Relaxed structures from a DFT study of V on Ge's site at the intrinsic stacking fault on (111) in Ge (Fd-3m)

They can include metastable forms, forms that only their symmetry keeps from distorting, and reference structures, such as a clean host or a free molecule. Many lattices were held, and may come from another functional. Learned potentials proposed many of the starting structures, and made any amorphous part.

A periodic cell with the fault and a point defect at one site (191 Ge and 1 V atoms, charge +1, net moment 3 μB), relaxed in r2SCAN:
192
Lattice="12.0491 -6.9566 0 0 13.9131 0 0 0 26.2725" pbc="T T T"
Ge 6.028 -3.478 2.437
Ge 10.05 -3.481 2.432
Ge 0.003 0.002 2.445
Ge 4.011 -0.003 2.434
Ge 8.034 0.002 2.439
Ge 2.002 3.476 2.434
Ge 6.025 3.479 2.437
Ge 10.042 3.489 2.433
Ge 0.002 6.96 2.437
Ge 4.018 6.958 2.439
Ge 8.042 6.953 2.433
Ge 2.01 10.444 2.432
Ge 8.039 -4.639 3.253
Ge 2 -1.152 3.278
Ge 6.022 -1.156 3.255
Ge 10.043 -1.163 3.255
Ge 0.002 2.309 3.278
Ge 4.014 2.318 3.253
Ge 8.038 2.324 3.255
Ge 2.009 5.794 3.255
Ge 6.031 5.8 3.255
Ge 10.054 5.805 3.278
Ge 0.002 9.282 3.253
Ge 4.014 9.28 3.255
Ge 8.036 -4.637 5.711
Ge 2.022 -1.166 5.727
Ge 6.027 -1.16 5.714
Ge 10.043 -1.157 5.713
Ge 0.001 2.335 5.727
Ge 4.016 2.319 5.711
Ge 8.032 2.32 5.713
Ge 2.008 5.8 5.713
Ge 6.025 5.797 5.713
Ge 10.029 5.791 5.727
Ge 0.001 9.278 5.71
Ge 4.02 9.277 5.713
Ge 10.043 -5.797 6.536
Ge 4.024 -2.323 6.548
Ge 8.034 -2.319 6.534
Ge 2.007 1.159 6.535
Ge 6.023 1.159 6.534
Ge 10.041 1.162 6.534
Ge 0 4.647 6.548
Ge 4.015 4.638 6.534
Ge 8.026 4.634 6.548
Ge 2.009 8.118 6.534
Ge 6.026 8.116 6.534
Ge 0 11.596 6.535
Ge 10.042 -5.796 8.988
Ge 4.023 -2.321 8.998
Ge 8.035 -2.318 8.989
Ge 2.01 1.161 8.988
Ge 6.025 1.16 8.988
Ge 10.042 1.161 8.989
Ge 0.001 4.645 8.998
Ge 4.017 4.639 8.989
Ge 8.028 4.636 8.998
Ge 2.01 8.118 8.989
Ge 6.026 8.117 8.989
Ge 0.001 11.595 8.988
Ge 6.028 -3.481 9.824
Ge 10.04 -3.478 9.819
Ge -0.001 0 9.817
Ge 4.015 0 9.819
Ge 8.031 0 9.818
Ge 12.048 0.005 9.824
Ge 2.007 3.478 9.819
Ge 6.019 3.475 9.824
Ge 10.039 3.478 9.819
Ge 4.015 6.956 9.818
Ge 8.031 6.956 9.819
Ge 2.007 10.434 9.819
Ge 10.036 -3.48 12.289
Ge 4.012 -0.001 12.288
Ge 8.028 -0.002 12.289
Ge 12.045 0 12.292
Ge 2.004 3.476 12.289
Ge 6.018 3.475 12.292
Ge 10.037 3.476 12.289
Ge 4.012 6.955 12.289
Ge 8.028 6.956 12.289
Ge 12.044 6.955 12.288
Ge 2.003 10.432 12.289
Ge 6.022 10.432 12.292
Ge 10.042 -5.796 13.124
Ge 4.017 -2.317 13.121
Ge 8.034 -2.317 13.126
Ge 2.009 1.16 13.124
Ge 6.026 1.16 13.126
Ge 10.041 1.161 13.126
Ge 0.001 4.638 13.122
Ge 4.016 4.64 13.126
Ge 8.034 4.639 13.122
Ge 2.01 8.118 13.126
Ge 6.025 8.116 13.126
Ge 0.001 11.596 13.124
Ge 10.04 -5.797 15.594
Ge 4.013 -2.317 15.59
Ge 8.032 -2.318 15.595
Ge 2.007 1.16 15.594
Ge 6.024 1.16 15.595
Ge 10.04 1.159 15.595
Ge -0.001 4.635 15.59
Ge 4.016 4.639 15.595
Ge 8.034 4.64 15.59
Ge 2.008 8.116 15.595
Ge 6.023 8.117 15.595
Ge -0.001 11.595 15.594
Ge 10.038 -3.479 16.423
Ge 4.013 -0.001 16.423
Ge 8.029 -0.001 16.425
Ge 12.046 -0.005 16.418
Ge 2.005 3.477 16.423
Ge 6.025 3.479 16.419
Ge 10.038 3.478 16.423
Ge 4.013 6.956 16.425
Ge 8.03 6.956 16.423
Ge 12.046 6.956 16.426
Ge 2.005 10.434 16.423
Ge 6.017 10.436 16.419
Ge 6.017 -3.473 18.87
Ge 10.041 -3.479 18.876
Ge 0 0.001 18.879
Ge 4.014 0.002 18.876
Ge 8.033 0.001 18.879
Ge 2.008 3.477 18.876
Ge 6.032 3.483 18.87
Ge 10.042 3.48 18.876
Ge 0 6.949 18.87
Ge 4.016 6.958 18.879
Ge 8.034 6.958 18.876
Ge 2.006 10.437 18.876
Ge 8.024 -4.632 19.688
Ge 2.007 -1.159 19.705
Ge 6.022 -1.157 19.7
Ge 10.04 -1.161 19.7
Ge 0 2.319 19.705
Ge 4.024 2.324 19.688
Ge 8.034 2.32 19.7
Ge 2.008 5.795 19.7
Ge 6.025 5.799 19.7
Ge 10.041 5.798 19.705
Ge 0 9.266 19.688
Ge 4.014 9.277 19.7
Ge 8.024 -4.632 22.138
Ge 4.026 2.325 22.138
Ge 0 9.266 22.138
Ge 2.001 -1.154 22.161
Ge 6.021 -1.158 22.157
Ge 10.043 -1.162 22.157
Ge 0 2.311 22.161
Ge 8.035 2.323 22.157
Ge 2.007 5.794 22.157
Ge 6.028 5.799 22.157
Ge 10.048 5.802 22.161
Ge 4.014 9.279 22.157
Ge 10.022 -5.785 22.98
Ge 4.011 -2.315 22.983
Ge 8.03 -2.318 22.977
Ge 2.028 1.172 22.982
Ge 6.026 1.162 22.978
Ge 10.042 1.158 22.978
Ge 0 4.632 22.983
Ge 4.019 4.639 22.977
Ge 8.038 4.642 22.983
Ge 2.007 8.114 22.977
Ge 6.024 8.119 22.978
Ge 0 11.573 22.98
Ge 10.03 -5.791 25.427
Ge 4.01 -2.314 25.441
Ge 8.025 -2.307 25.435
Ge 10.039 1.148 25.435
Ge 2.025 1.17 25.43
Ge 6.039 1.164 25.435
Ge 0.001 4.631 25.441
Ge 4.027 4.649 25.435
Ge 8.04 4.643 25.441
Ge 2.014 8.104 25.435
Ge 6.013 8.12 25.435
Ge 0 11.583 25.427
Ge 10.023 -3.479 26.243
V 0.004 0.003 26.25
Ge 4.027 0.016 26.246
Ge 2.027 3.48 26.245
Ge 10.051 3.465 26.245
Ge 8.025 6.973 26.245
Ge 1.998 10.421 26.243
Ge 6.021 -3.475 26.252
Ge 8.033 0 26.255
Ge 6.03 3.482 26.253
Ge 0.001 6.952 26.252
Ge 4.017 6.958 26.255
